Relaxed surfaces of Cu4TeSe5 (Pmmn)

Miller indices refer to the conventional cell with roughly a = 7.8 Å, b = 8.3 Å, c = 6.6 Å. A slab's termination, or an adsorbate's site, needn't be the most stable one. Unless it was free, the lattice is the bulk crystal's, which may come from another functional.

A (201) slab (24 Cu, 30 Se and 6 Te atoms), relaxed in r2SCAN with the first 20 atoms held:
60
Lattice="8.2803 0 0 0 15.2299 0 0 0 22.749" pbc="T T F"
Se 0.879 3.059 10.454
Se 3.261 3.059 10.454
Se 0.879 10.658 10.482
Se 3.261 10.658 10.482
Se 2.07 7.149 10.638
Te 2.07 14.723 10.615
Cu 6.21 11.99 11.088
Cu 6.21 4.238 11.321
Cu 4.207 0.823 11.394
Cu 8.214 0.823 11.394
Cu 2.07 4.954 11.428
Cu 0.066 8.37 11.355
Cu 4.074 8.37 11.355
Cu 2.07 12.432 11.661
Se 6.21 2.043 12.111
Te 6.21 9.699 12.134
Se 5.019 6.133 12.295
Se 7.402 6.133 12.295
Se 5.019 13.764 12.267
Se 7.402 13.764 12.267
Se 0.713 4.504 6.81
Se 3.464 12.135 6.861
Te 2.09 8.969 7.141
Se 2.004 1.416 7.207
Se 3.048 4.825 7.178
Se 1.132 12.486 7.162
Cu 0.074 2.592 8.11
Cu 3.867 2.704 8.131
Cu 7.988 6.113 8.1
Cu 1.721 14.541 8.113
Cu 4.17 10.249 8.153
Cu 0.156 10.469 8.174
Cu 2.341 6.759 8.342
Cu 4.728 13.522 8.261
Te 6.233 4.081 8.678
Se 6.189 11.609 8.696
Se 5.032 0.526 8.834
Se 7.419 0.483 8.806
Se 4.972 8.074 8.793
Se 7.368 8.202 8.846
Se 0.913 0.99 13.903
Se 0.861 8.709 13.943
Se 3.249 8.666 13.915
Se 3.309 1.118 13.956
Te 2.048 5.111 14.071
Se 2.091 12.813 14.053
Cu 5.939 2.433 14.407
Cu 3.552 10.9 14.488
Cu 0.293 3.079 14.649
Cu 4.414 6.488 14.618
Cu 8.207 6.6 14.639
Cu 6.559 9.88 14.636
Cu 8.124 13.953 14.575
Cu 4.11 14.173 14.596
Se 6.276 7.776 15.542
Te 6.19 0.223 15.608
Se 5.232 4.367 15.571
Se 7.149 11.936 15.587
Se 7.567 4.688 15.939
Se 4.816 12.287 15.888

A (201) slab (24 Cu, 30 Se and 6 Te atoms), relaxed in r2SCAN with the first 33 atoms held:
60
Lattice="8.2803 0 0 0 15.2299 0 0 0 22.749" pbc="T T F"
Se 0.713 4.504 5.56
Se 3.464 12.135 5.611
Se 3.048 4.825 5.928
Te 2.09 8.969 5.891
Se 1.132 12.486 5.912
Se 2.004 1.416 5.957
Cu 0.074 2.592 6.86
Cu 3.867 2.704 6.881
Cu 7.988 6.113 6.85
Cu 4.17 10.249 6.903
Cu 0.156 10.469 6.924
Cu 1.721 14.541 6.863
Cu 4.728 13.522 7.011
Cu 2.341 6.759 7.092
Te 6.233 4.081 7.428
Se 6.189 11.609 7.446
Se 4.972 8.074 7.543
Se 5.032 0.526 7.584
Se 7.419 0.483 7.556
Se 7.368 8.202 7.596
Se 0.879 3.059 9.204
Se 3.261 3.059 9.204
Se 0.879 10.658 9.232
Se 3.261 10.658 9.232
Se 2.07 7.149 9.388
Te 2.07 14.723 9.365
Cu 6.21 11.99 9.838
Cu 4.207 0.823 10.144
Cu 8.214 0.823 10.144
Cu 6.21 4.238 10.071
Cu 0.066 8.37 10.105
Cu 4.074 8.37 10.105
Cu 2.07 4.954 10.178
Cu 2.128 12.44 10.53
Se 6.225 2.05 10.811
Se 4.997 6.166 10.827
Se 7.429 13.794 10.827
Se 7.391 6.177 10.866
Te 6.174 9.724 10.873
Se 5.021 13.812 10.871
Se 0.932 0.963 12.622
Se 3.219 8.645 12.618
Se 0.829 8.708 12.645
Se 3.339 1.103 12.676
Te 2.014 5.095 12.779
Se 2.134 12.769 12.863
Cu 5.906 2.449 13.101
Cu 4.384 6.477 13.203
Cu 3.706 10.842 13.209
Cu 8.155 13.957 13.19
Cu 0.249 3.046 13.339
Cu 8.17 6.584 13.27
Cu 4.148 14.154 13.273
Cu 6.542 9.912 13.37
Te 6.222 0.218 14.245
Se 5.167 4.391 14.223
Se 6.241 7.76 14.154
Se 7.233 11.965 14.264
Se 7.513 4.688 14.577
Se 4.897 12.296 14.576

A (201) slab with O added as an adsorbate (24 Cu, 1 O, 30 Se and 6 Te atoms), relaxed in r2SCAN with the first 33 atoms held:
61
Lattice="8.2803 0 0 0 15.2299 0 0 0 22.749" pbc="T T F"
Se 0.713 4.504 5.56
Se 3.464 12.135 5.611
Se 3.048 4.825 5.928
Te 2.09 8.969 5.891
Se 1.132 12.486 5.912
Se 2.004 1.416 5.957
Cu 0.074 2.592 6.86
Cu 3.867 2.704 6.881
Cu 7.988 6.113 6.85
Cu 4.17 10.249 6.903
Cu 0.156 10.469 6.924
Cu 1.721 14.541 6.863
Cu 4.728 13.522 7.011
Cu 2.341 6.759 7.092
Te 6.233 4.081 7.428
Se 6.189 11.609 7.446
Se 4.972 8.074 7.543
Se 5.032 0.526 7.584
Se 7.419 0.483 7.556
Se 7.368 8.202 7.596
Se 0.879 3.059 9.204
Se 3.261 3.059 9.204
Se 0.879 10.658 9.232
Se 3.261 10.658 9.232
Se 2.07 7.149 9.388
Te 2.07 14.723 9.365
Cu 6.21 11.99 9.838
Cu 4.207 0.823 10.144
Cu 8.214 0.823 10.144
Cu 6.21 4.238 10.071
Cu 0.066 8.37 10.105
Cu 4.074 8.37 10.105
Cu 2.07 4.954 10.178
Cu 2.103 12.435 10.519
Se 6.192 2.032 10.793
Se 4.907 6.172 10.829
Se 7.563 13.803 10.831
Se 7.307 6.178 10.881
Te 6.178 9.722 10.872
Se 5.144 13.823 10.901
Se 3.519 1.113 12.6
Se 0.806 8.733 12.59
Se 3.179 8.667 12.62
Se 1.121 1.009 12.745
Te 1.75 4.936 12.824
Se 2.349 12.828 12.843
Cu 5.463 2.845 12.865
Cu 3.764 10.88 13.109
Cu 4.443 6.654 13.197
Cu 0.138 13.945 13.197
Cu 8.105 6.669 13.275
Cu 4.457 14.157 13.266
Cu 6.308 10.17 13.353
Cu 0.085 2.966 13.612
O 6.779 1.881 14.054
Se 6.259 7.962 14.155
Se 5.032 4.623 14.307
Se 7.581 11.958 14.316
Se 5.164 12.164 14.533
Te 6.57 15.214 14.477
Se 7.399 4.875 14.654

A (201) slab with O added as an adsorbate (24 Cu, 1 O, 30 Se and 6 Te atoms), relaxed in r2SCAN with the first 33 atoms held:
61
Lattice="8.2803 0 0 0 15.2299 0 0 0 22.749" pbc="T T F"
Se 0.713 4.504 5.56
Se 3.464 12.135 5.611
Se 3.048 4.825 5.928
Te 2.09 8.969 5.891
Se 1.132 12.486 5.912
Se 2.004 1.416 5.957
Cu 0.074 2.592 6.86
Cu 3.867 2.704 6.881
Cu 7.988 6.113 6.85
Cu 4.17 10.249 6.903
Cu 0.156 10.469 6.924
Cu 1.721 14.541 6.863
Cu 4.728 13.522 7.011
Cu 2.341 6.759 7.092
Te 6.233 4.081 7.428
Se 6.189 11.609 7.446
Se 4.972 8.074 7.543
Se 5.032 0.526 7.584
Se 7.419 0.483 7.556
Se 7.368 8.202 7.596
Se 0.879 3.059 9.204
Se 3.261 3.059 9.204
Se 0.879 10.658 9.232
Se 3.261 10.658 9.232
Se 2.07 7.149 9.388
Te 2.07 14.723 9.365
Cu 6.21 11.99 9.838
Cu 4.207 0.823 10.144
Cu 8.214 0.823 10.144
Cu 6.21 4.238 10.071
Cu 0.066 8.37 10.105
Cu 4.074 8.37 10.105
Cu 2.07 4.954 10.178
Cu 2.028 12.437 10.496
Se 6.203 2.046 10.831
Se 5.001 6.165 10.841
Se 7.391 6.163 10.889
Te 6.181 9.73 10.899
Se 5.074 13.826 10.868
Se 7.47 13.801 10.889
Se 1.055 0.802 12.616
Se 0.817 8.67 12.626
Se 3.224 8.657 12.635
Se 3.487 0.863 12.682
Te 2.049 5.354 12.767
Se 1.986 12.446 12.851
Cu 3.985 13.796 13.004
Cu 5.58 2.264 13.113
Cu 4.42 6.473 13.254
Cu 8.086 6.57 13.325
Cu 8.256 13.922 13.257
Cu 6.546 9.918 13.402
Cu 3.806 10.799 13.361
O 1.948 3.65 13.614
Cu 0.337 2.688 13.857
Se 5.144 4.308 14.245
Se 6.205 7.778 14.242
Se 7.258 12.002 14.284
Te 7.088 0.76 14.53
Se 7.455 4.645 14.63
Se 4.938 12.388 14.622

A (201) slab with O added as an adsorbate (24 Cu, 1 O, 30 Se and 6 Te atoms), relaxed in r2SCAN with the first 33 atoms held:
61
Lattice="8.2803 0 0 0 15.2299 0 0 0 22.749" pbc="T T F"
Se 0.713 4.504 5.56
Se 3.464 12.135 5.611
Se 3.048 4.825 5.928
Te 2.09 8.969 5.891
Se 1.132 12.486 5.912
Se 2.004 1.416 5.957
Cu 0.074 2.592 6.86
Cu 3.867 2.704 6.881
Cu 7.988 6.113 6.85
Cu 4.17 10.249 6.903
Cu 0.156 10.469 6.924
Cu 1.721 14.541 6.863
Cu 4.728 13.522 7.011
Cu 2.341 6.759 7.092
Te 6.233 4.081 7.428
Se 6.189 11.609 7.446
Se 4.972 8.074 7.543
Se 5.032 0.526 7.584
Se 7.419 0.483 7.556
Se 7.368 8.202 7.596
Se 0.879 3.059 9.204
Se 3.261 3.059 9.204
Se 0.879 10.658 9.232
Se 3.261 10.658 9.232
Se 2.07 7.149 9.388
Te 2.07 14.723 9.365
Cu 6.21 11.99 9.838
Cu 4.207 0.823 10.144
Cu 8.214 0.823 10.144
Cu 6.21 4.238 10.071
Cu 0.066 8.37 10.105
Cu 4.074 8.37 10.105
Cu 2.07 4.954 10.178
Cu 2.11 12.435 10.541
Se 6.213 2.048 10.819
Se 5.024 6.152 10.836
Se 7.39 13.811 10.848
Se 7.421 6.188 10.903
Te 6.228 9.712 10.879
Se 4.98 13.791 10.897
Se 3.265 8.46 12.544
Se 0.885 1.048 12.602
Se 3.291 1.131 12.634
Se 0.927 8.812 12.679
Te 1.964 5.097 12.785
Se 2.011 12.891 12.878
Cu 5.874 2.412 13.101
Cu 4.35 6.324 13.221
Cu 2.629 10.65 13.234
Cu 8.096 14.05 13.229
Cu 8.116 6.594 13.267
Cu 4.115 14.198 13.274
Cu 0.225 3.112 13.377
Cu 6.119 9.958 13.401
O 4.399 10.947 14.009
Se 6.155 7.758 14.084
Se 5.164 4.317 14.298
Se 7.162 12.051 14.255
Te 6.186 0.237 14.367
Se 7.487 4.703 14.671
Se 4.894 12.492 14.721

A (201) slab with OH added as an adsorbate (24 Cu, 1 H, 1 O, 30 Se and 6 Te atoms), relaxed in r2SCAN with the first 33 atoms held:
62
Lattice="8.2803 0 0 0 15.2299 0 0 0 22.749" pbc="T T F"
Se 0.713 4.504 5.56
Se 3.464 12.135 5.611
Se 3.048 4.825 5.928
Te 2.09 8.969 5.891
Se 1.132 12.486 5.912
Se 2.004 1.416 5.957
Cu 0.074 2.592 6.86
Cu 3.867 2.704 6.881
Cu 7.988 6.113 6.85
Cu 4.17 10.249 6.903
Cu 0.156 10.469 6.924
Cu 1.721 14.541 6.863
Cu 4.728 13.522 7.011
Cu 2.341 6.759 7.092
Te 6.233 4.081 7.428
Se 6.189 11.609 7.446
Se 4.972 8.074 7.543
Se 5.032 0.526 7.584
Se 7.419 0.483 7.556
Se 7.368 8.202 7.596
Se 0.879 3.059 9.204
Se 3.261 3.059 9.204
Se 0.879 10.658 9.232
Se 3.261 10.658 9.232
Se 2.07 7.149 9.388
Te 2.07 14.723 9.365
Cu 6.21 11.99 9.838
Cu 4.207 0.823 10.144
Cu 8.214 0.823 10.144
Cu 6.21 4.238 10.071
Cu 0.066 8.37 10.105
Cu 4.074 8.37 10.105
Cu 2.07 4.954 10.178
Cu 2.03 12.437 10.453
Se 5.016 6.15 10.825
Se 6.227 2.046 10.868
Se 7.411 6.186 10.888
Se 5.057 13.811 10.894
Se 7.453 13.833 10.894
Te 6.214 9.736 10.964
Se 3.238 8.397 12.54
Se 1.056 1.067 12.634
Se 3.466 1.139 12.571
Se 0.918 8.771 12.679
Te 1.902 5.067 12.791
Se 2.012 12.698 12.791
Cu 3.944 14.037 13.021
Cu 5.829 2.214 13.2
Cu 4.34 6.279 13.21
Cu 0.039 14.028 13.243
Cu 8.076 6.606 13.261
Cu 0.225 3.062 13.431
Cu 2.674 10.537 13.406
Cu 5.922 10.135 13.486
Se 6.114 7.823 14.032
Se 7.064 12.16 14.177
Se 5.14 4.26 14.267
O 4.293 10.781 14.456
Se 7.445 4.705 14.648
Te 6.923 0.426 14.681
Se 5.273 13.566 14.886
H 4.214 10.272 15.273

A (201) slab with OH added as an adsorbate (24 Cu, 1 H, 1 O, 30 Se and 6 Te atoms), relaxed in r2SCAN with the first 33 atoms held:
62
Lattice="8.2803 0 0 0 15.2299 0 0 0 22.749" pbc="T T F"
Se 0.713 4.504 5.56
Se 3.464 12.135 5.611
Se 3.048 4.825 5.928
Te 2.09 8.969 5.891
Se 1.132 12.486 5.912
Se 2.004 1.416 5.957
Cu 0.074 2.592 6.86
Cu 3.867 2.704 6.881
Cu 7.988 6.113 6.85
Cu 4.17 10.249 6.903
Cu 0.156 10.469 6.924
Cu 1.721 14.541 6.863
Cu 4.728 13.522 7.011
Cu 2.341 6.759 7.092
Te 6.233 4.081 7.428
Se 6.189 11.609 7.446
Se 4.972 8.074 7.543
Se 5.032 0.526 7.584
Se 7.419 0.483 7.556
Se 7.368 8.202 7.596
Se 0.879 3.059 9.204
Se 3.261 3.059 9.204
Se 0.879 10.658 9.232
Se 3.261 10.658 9.232
Se 2.07 7.149 9.388
Te 2.07 14.723 9.365
Cu 6.21 11.99 9.838
Cu 4.207 0.823 10.144
Cu 8.214 0.823 10.144
Cu 6.21 4.238 10.071
Cu 0.066 8.37 10.105
Cu 4.074 8.37 10.105
Cu 2.07 4.954 10.178
Cu 2.063 12.436 10.493
Se 6.217 2.043 10.839
Se 4.991 6.164 10.835
Se 7.451 13.786 10.815
Se 7.382 6.173 10.867
Te 6.174 9.726 10.888
Se 5.015 13.813 10.874
Se 0.935 0.982 12.614
Se 3.297 1.106 12.648
Se 3.213 8.628 12.629
Se 0.823 8.708 12.638
Te 2.025 5.115 12.782
Se 2.116 12.691 12.836
Cu 5.931 2.535 13.117
Cu 8.172 13.755 13.146
Cu 4.384 6.46 13.217
Cu 4.082 14.091 13.224
Cu 0.289 3.087 13.295
Cu 8.167 6.586 13.27
Cu 3.687 10.804 13.271
Cu 6.478 9.894 13.395
Te 6.199 0.18 13.993
Se 6.231 7.737 14.166
Se 5.178 4.403 14.303
Se 7.174 11.908 14.366
Se 7.541 4.685 14.585
Se 4.823 12.279 14.65
O 6.104 0.181 15.964
H 6.163 14.496 16.272

A (201) slab with OH added as an adsorbate (24 Cu, 1 H, 1 O, 30 Se and 6 Te atoms), relaxed in r2SCAN with the first 33 atoms held:
62
Lattice="8.2803 0 0 0 15.2299 0 0 0 22.749" pbc="T T F"
Se 0.713 4.504 5.56
Se 3.464 12.135 5.611
Se 3.048 4.825 5.928
Te 2.09 8.969 5.891
Se 1.132 12.486 5.912
Se 2.004 1.416 5.957
Cu 0.074 2.592 6.86
Cu 3.867 2.704 6.881
Cu 7.988 6.113 6.85
Cu 4.17 10.249 6.903
Cu 0.156 10.469 6.924
Cu 1.721 14.541 6.863
Cu 4.728 13.522 7.011
Cu 2.341 6.759 7.092
Te 6.233 4.081 7.428
Se 6.189 11.609 7.446
Se 4.972 8.074 7.543
Se 5.032 0.526 7.584
Se 7.419 0.483 7.556
Se 7.368 8.202 7.596
Se 0.879 3.059 9.204
Se 3.261 3.059 9.204
Se 0.879 10.658 9.232
Se 3.261 10.658 9.232
Se 2.07 7.149 9.388
Te 2.07 14.723 9.365
Cu 6.21 11.99 9.838
Cu 4.207 0.823 10.144
Cu 8.214 0.823 10.144
Cu 6.21 4.238 10.071
Cu 0.066 8.37 10.105
Cu 4.074 8.37 10.105
Cu 2.07 4.954 10.178
Cu 2.041 12.44 10.497
Se 6.198 2.042 10.83
Se 5.016 6.173 10.836
Se 7.404 6.164 10.891
Te 6.176 9.733 10.899
Se 5.038 13.824 10.881
Se 7.438 13.798 10.883
Se 0.997 0.791 12.597
Se 0.825 8.683 12.607
Se 3.234 8.685 12.618
Se 3.416 0.881 12.732
Te 2.106 5.404 12.758
Se 1.979 12.457 12.849
Cu 3.981 13.799 13.038
Cu 5.71 2.291 13.122
Cu 4.463 6.498 13.241
Cu 8.224 13.894 13.248
Cu 8.115 6.551 13.326
Cu 6.567 9.893 13.397
Cu 3.806 10.827 13.355
H 2.652 2.988 13.453
O 1.967 3.608 13.787
Cu 0.218 2.607 13.917
Se 5.19 4.312 14.26
Se 6.248 7.762 14.254
Se 7.248 11.975 14.284
Te 7.003 0.642 14.564
Se 4.938 12.388 14.649
Se 7.486 4.631 14.681

A (201) slab (24 Cu, 30 Se and 6 Te atoms), relaxed in r2SCAN with the first 33 atoms held:
60
Lattice="8.2803 0 0 0 15.2299 0 0 0 22.749" pbc="T T F"
Se 0.713 4.504 5.56
Se 3.464 12.135 5.611
Se 3.048 4.825 5.928
Te 2.09 8.969 5.891
Se 1.132 12.486 5.912
Se 2.004 1.416 5.957
Cu 0.074 2.592 6.86
Cu 3.867 2.704 6.881
Cu 7.988 6.113 6.85
Cu 4.17 10.249 6.903
Cu 0.156 10.469 6.924
Cu 1.721 14.541 6.863
Cu 4.728 13.522 7.011
Cu 2.341 6.759 7.092
Te 6.233 4.081 7.428
Se 6.189 11.609 7.446
Se 4.972 8.074 7.543
Se 5.032 0.526 7.584
Se 7.419 0.483 7.556
Se 7.368 8.202 7.596
Se 0.879 3.059 9.204
Se 3.261 3.059 9.204
Se 0.879 10.658 9.232
Se 3.261 10.658 9.232
Se 2.07 7.149 9.388
Te 2.07 14.723 9.365
Cu 6.21 11.99 9.838
Cu 4.207 0.823 10.144
Cu 8.214 0.823 10.144
Cu 6.21 4.238 10.071
Cu 0.066 8.37 10.105
Cu 4.074 8.37 10.105
Cu 2.07 4.954 10.178
Cu 2.016 12.437 10.494
Se 6.208 2.045 10.82
Se 4.952 6.161 10.834
Se 7.349 6.169 10.896
Te 6.18 9.732 10.904
Se 5.09 13.829 10.865
Se 7.486 13.82 10.914
Se 1.099 0.976 12.598
Se 0.823 8.685 12.614
Se 3.552 0.959 12.658
Se 3.215 8.627 12.678
Te 1.881 4.967 12.818
Se 1.981 12.528 12.846
Cu 3.979 13.873 12.99
Cu 5.643 2.299 13.109
Cu 4.442 6.492 13.206
Cu 8.148 6.595 13.304
Cu 3.778 10.808 13.332
Cu 8.273 14.027 13.267
Cu 6.6 9.971 13.399
Cu 0.285 2.917 13.616
Se 5.158 4.375 14.199
Se 6.266 7.815 14.205
Se 7.239 12.076 14.271
Te 7.205 0.879 14.562
Se 7.481 4.725 14.627
Se 4.911 12.416 14.578

A (201) slab (24 Cu, 30 Se and 6 Te atoms), relaxed in RPBE with the first 20 atoms held:
60
Lattice="8.3837 0 0 0 15.5781 0 0 0 23.0255" pbc="T T F"
Se 0.889 2.987 10.552
Se 3.303 2.987 10.552
Se 0.889 10.753 10.59
Se 3.303 10.753 10.59
Se 2.096 7.153 10.74
Te 2.096 14.929 10.732
Cu 6.288 12.111 11.231
Cu 6.288 4.198 11.44
Cu 4.262 0.706 11.538
Cu 8.314 0.706 11.538
Cu 0.07 8.41 11.488
Cu 4.122 8.41 11.488
Cu 2.096 4.919 11.585
Cu 2.096 12.583 11.795
Se 6.288 1.963 12.286
Te 6.288 9.765 12.294
Se 5.081 13.941 12.435
Se 7.495 13.941 12.435
Se 5.081 6.13 12.473
Se 7.495 6.13 12.473
Se 0.622 4.482 6.764
Se 3.656 12.306 6.861
Se 2.975 4.877 7.145
Se 1.299 12.726 7.126
Se 2.001 1.372 7.209
Te 2.16 9.109 7.15
Cu 0.037 2.549 8.142
Cu 7.971 6.115 8.08
Cu 3.847 2.729 8.158
Cu 4.276 10.376 8.2
Cu 0.272 10.699 8.21
Cu 1.74 14.819 8.164
Cu 5.042 13.709 8.256
Cu 2.347 6.851 8.371
Te 6.266 4.03 8.75
Se 6.335 11.715 8.782
Se 5.079 0.407 8.887
Se 7.495 0.406 8.892
Se 5.05 8.161 8.868
Se 7.476 8.244 8.9
Se 0.907 0.872 14.126
Se 0.888 8.71 14.134
Se 3.305 8.709 14.138
Se 3.334 0.955 14.157
Se 2.049 12.979 14.243
Te 2.117 5.086 14.275
Cu 6.037 2.265 14.655
Cu 3.342 10.985 14.769
Cu 8.112 13.995 14.816
Cu 4.108 14.318 14.826
Cu 0.413 3.001 14.945
Cu 4.537 6.388 14.868
Cu 8.346 6.567 14.884
Cu 6.643 9.875 14.861
Se 6.383 7.744 15.816
Te 6.224 0.008 15.875
Se 5.408 4.239 15.88
Se 7.085 11.968 15.9
Se 4.728 12.388 16.164
Se 7.761 4.634 16.261

A (201) slab with O added as an adsorbate (24 Cu, 1 O, 30 Se and 6 Te atoms), relaxed in RPBE with the first 40 atoms held:
61
Lattice="8.3837 0 0 0 15.5781 0 0 0 23.0255" pbc="T T F"
Se 0.622 4.482 5.514
Se 3.656 12.306 5.611
Se 2.975 4.877 5.895
Te 2.16 9.109 5.9
Se 1.299 12.726 5.876
Se 2.001 1.372 5.959
Cu 7.971 6.115 6.83
Cu 0.037 2.549 6.892
Cu 3.847 2.729 6.908
Cu 4.276 10.376 6.95
Cu 1.74 14.819 6.914
Cu 0.272 10.699 6.96
Cu 5.042 13.709 7.006
Cu 2.347 6.851 7.121
Te 6.266 4.03 7.5
Se 6.335 11.715 7.532
Se 5.079 0.407 7.637
Se 7.495 0.406 7.642
Se 5.05 8.161 7.618
Se 7.476 8.244 7.65
Se 0.889 2.987 9.302
Se 3.303 2.987 9.302
Se 0.889 10.753 9.34
Se 3.303 10.753 9.34
Se 2.096 7.153 9.49
Te 2.096 14.929 9.482
Cu 6.288 12.111 9.981
Cu 6.288 4.198 10.19
Cu 0.07 8.41 10.238
Cu 4.122 8.41 10.238
Cu 4.262 0.706 10.288
Cu 8.314 0.706 10.288
Cu 2.096 4.919 10.335
Cu 2.096 12.583 10.545
Se 6.288 1.963 11.036
Te 6.288 9.765 11.044
Se 5.081 6.13 11.223
Se 7.495 6.13 11.223
Se 5.081 13.941 11.185
Se 7.495 13.941 11.185
Se 0.905 1.064 12.705
Se 3.3 1.038 12.75
Se 0.873 8.734 12.888
Se 3.291 8.722 12.868
Se 1.944 12.932 12.944
Te 2.144 5.148 13.004
Cu 5.878 2.395 13.33
Cu 3.251 10.985 13.533
Cu 3.938 14.334 13.496
Cu 0.393 3.145 13.569
Cu 4.534 6.359 13.626
Cu 8.342 6.58 13.638
Cu 6.457 9.791 13.608
Cu 8.076 13.677 13.576
Se 6.349 7.683 14.6
Se 5.424 4.257 14.742
Se 6.853 11.839 14.709
O 7.293 15.004 14.746
Te 5.59 0.276 14.888
Se 4.56 12.435 14.95
Se 7.799 4.654 15.05

A (201) slab with O added as an adsorbate (24 Cu, 1 O, 30 Se and 6 Te atoms), relaxed in RPBE with the first 40 atoms held:
61
Lattice="8.3837 0 0 0 15.5781 0 0 0 23.0255" pbc="T T F"
Se 0.622 4.482 5.514
Se 3.656 12.306 5.611
Se 2.975 4.877 5.895
Te 2.16 9.109 5.9
Se 1.299 12.726 5.876
Se 2.001 1.372 5.959
Cu 7.971 6.115 6.83
Cu 0.037 2.549 6.892
Cu 3.847 2.729 6.908
Cu 4.276 10.376 6.95
Cu 1.74 14.819 6.914
Cu 0.272 10.699 6.96
Cu 5.042 13.709 7.006
Cu 2.347 6.851 7.121
Te 6.266 4.03 7.5
Se 6.335 11.715 7.532
Se 5.079 0.407 7.637
Se 7.495 0.406 7.642
Se 5.05 8.161 7.618
Se 7.476 8.244 7.65
Se 0.889 2.987 9.302
Se 3.303 2.987 9.302
Se 0.889 10.753 9.34
Se 3.303 10.753 9.34
Se 2.096 7.153 9.49
Te 2.096 14.929 9.482
Cu 6.288 12.111 9.981
Cu 6.288 4.198 10.19
Cu 0.07 8.41 10.238
Cu 4.122 8.41 10.238
Cu 4.262 0.706 10.288
Cu 8.314 0.706 10.288
Cu 2.096 4.919 10.335
Cu 2.096 12.583 10.545
Se 6.288 1.963 11.036
Te 6.288 9.765 11.044
Se 5.081 6.13 11.223
Se 7.495 6.13 11.223
Se 5.081 13.941 11.185
Se 7.495 13.941 11.185
Se 3.297 8.904 12.712
Se 0.9 8.716 12.754
Se 0.901 0.897 12.856
Se 3.333 0.985 12.881
Te 2.242 4.98 12.96
Se 2.011 13.093 12.97
Cu 3.354 11.141 13.328
Cu 6.217 2.169 13.389
Cu 7.063 10.011 13.504
Cu 4.624 5.88 13.636
Cu 0.167 6.504 13.586
Cu 8.092 14.009 13.584
Cu 4.105 14.36 13.578
Cu 0.556 3.032 13.719
O 5.41 7.295 14.707
Se 7.091 12.033 14.732
Te 6.221 15.537 14.691
Se 5.698 4.005 14.811
Se 7.013 7.97 14.812
Se 4.69 12.399 14.882
Se 7.986 4.654 15.119

A (201) slab (24 Cu, 30 Se and 6 Te atoms), relaxed in RPBE with the first 40 atoms held:
60
Lattice="8.3837 0 0 0 15.5781 0 0 0 23.0255" pbc="T T F"
Se 0.622 4.482 5.514
Se 3.656 12.306 5.611
Se 2.975 4.877 5.895
Te 2.16 9.109 5.9
Se 1.299 12.726 5.876
Se 2.001 1.372 5.959
Cu 7.971 6.115 6.83
Cu 0.037 2.549 6.892
Cu 3.847 2.729 6.908
Cu 4.276 10.376 6.95
Cu 1.74 14.819 6.914
Cu 0.272 10.699 6.96
Cu 5.042 13.709 7.006
Cu 2.347 6.851 7.121
Te 6.266 4.03 7.5
Se 6.335 11.715 7.532
Se 5.079 0.407 7.637
Se 7.495 0.406 7.642
Se 5.05 8.161 7.618
Se 7.476 8.244 7.65
Se 0.889 2.987 9.302
Se 3.303 2.987 9.302
Se 0.889 10.753 9.34
Se 3.303 10.753 9.34
Se 2.096 7.153 9.49
Te 2.096 14.929 9.482
Cu 6.288 12.111 9.981
Cu 6.288 4.198 10.19
Cu 0.07 8.41 10.238
Cu 4.122 8.41 10.238
Cu 4.262 0.706 10.288
Cu 8.314 0.706 10.288
Cu 2.096 4.919 10.335
Cu 2.096 12.583 10.545
Se 6.288 1.963 11.036
Te 6.288 9.765 11.044
Se 5.081 6.13 11.223
Se 7.495 6.13 11.223
Se 5.081 13.941 11.185
Se 7.495 13.941 11.185
Se 0.913 0.935 12.824
Se 3.331 0.974 12.875
Se 0.903 8.737 12.875
Se 3.311 8.749 12.863
Te 2.154 5.122 13.012
Se 1.988 13.019 12.982
Cu 6.083 2.221 13.408
Cu 3.221 11.016 13.48
Cu 4.595 6.271 13.621
Cu 8.366 6.578 13.633
Cu 6.542 9.816 13.616
Cu 8.005 13.842 13.566
Cu 4.068 14.327 13.569
Cu 0.485 3.061 13.654
Se 6.373 7.688 14.573
Te 6.213 15.532 14.618
Se 5.501 4.168 14.685
Se 6.958 11.892 14.691
Se 4.609 12.381 14.922
Se 7.839 4.638 15.039

A (201) slab with Cu2Se7Te beyond the crystal's formula (30 Cu, 42 Se and 8 Te atoms), relaxed in r2SCAN:
80
Lattice="8.2803 0 0 0 15.2299 0 0 0 29.0381" pbc="T T F"
Se 3.466 4.225 7.594
Te 1.289 2.957 8.306
Se 0.758 14.05 8.349
Se 3.264 6.495 8.502
Se 0.938 6.747 8.684
Se 3.092 14.352 8.748
Se 1.96 10.954 8.843
Cu 7.99 0.482 9.539
Cu 1.458 8.833 9.623
Cu 0.042 12.181 9.648
Cu 0.005 4.741 9.729
Cu 2.353 1.146 9.8
Cu 4.302 4.711 9.836
Cu 3.857 12.281 9.777
Te 6.222 13.699 10.019
Se 6.302 6.04 10.113
Se 7.293 10.124 10.297
Se 4.936 10.176 10.298
Se 4.784 2.387 10.434
Se 7.173 2.455 10.377
Se 2.008 1.472 12.115
Se 0.843 4.921 12.075
Se 3.231 4.952 12.072
Te 2.024 9.013 12.104
Se 0.834 12.588 12.093
Se 3.208 12.612 12.159
Cu 6.193 6.387 12.405
Cu 6.239 13.833 12.559
Cu 0.019 2.688 12.844
Cu 4.194 10.366 12.832
Cu 8.176 10.386 12.836
Cu 4.046 2.677 12.871
Cu 1.999 14.548 13
Cu 1.939 6.757 13.221
Te 6.197 4.087 13.54
Se 6.194 11.661 13.514
Se 7.416 8.155 13.646
Se 5.012 0.469 13.729
Se 7.388 0.497 13.679
Se 5.026 8.137 13.67
Se 3.268 3.059 15.31
Se 0.892 3.03 15.359
Se 0.864 10.602 15.392
Se 3.254 10.62 15.368
Se 2.086 7.096 15.524
Te 2.083 14.67 15.498
Cu 6.341 12.001 15.817
Cu 6.281 4.209 16.038
Cu 8.261 0.839 16.194
Cu 4.235 0.85 16.167
Cu 0.104 8.371 16.203
Cu 4.086 8.391 16.206
Cu 2.042 4.924 16.479
Cu 2.087 12.37 16.634
Se 6.273 2.055 16.924
Se 5.072 6.145 16.879
Se 7.446 6.169 16.945
Te 6.256 9.744 16.934
Se 5.049 13.805 16.967
Se 7.438 13.837 16.963
Se 3.496 1.141 18.604
Se 1.107 1.073 18.661
Se 0.987 8.633 18.741
Se 3.345 8.581 18.74
Se 1.979 12.717 18.925
Te 2.058 5.058 19.019
Cu 5.928 2.382 19.238
Cu 3.978 14.047 19.202
Cu 4.423 6.477 19.261
Cu 8.275 14.016 19.309
Cu 8.238 6.576 19.39
Cu 6.822 9.924 19.416
Cu 0.29 3.046 19.499
Se 6.32 7.804 20.195
Se 5.188 4.405 20.29
Se 7.342 12.01 20.354
Se 5.016 12.262 20.536
Te 6.991 0.57 20.732
Se 7.522 4.708 20.689
Se 4.814 14.532 21.444
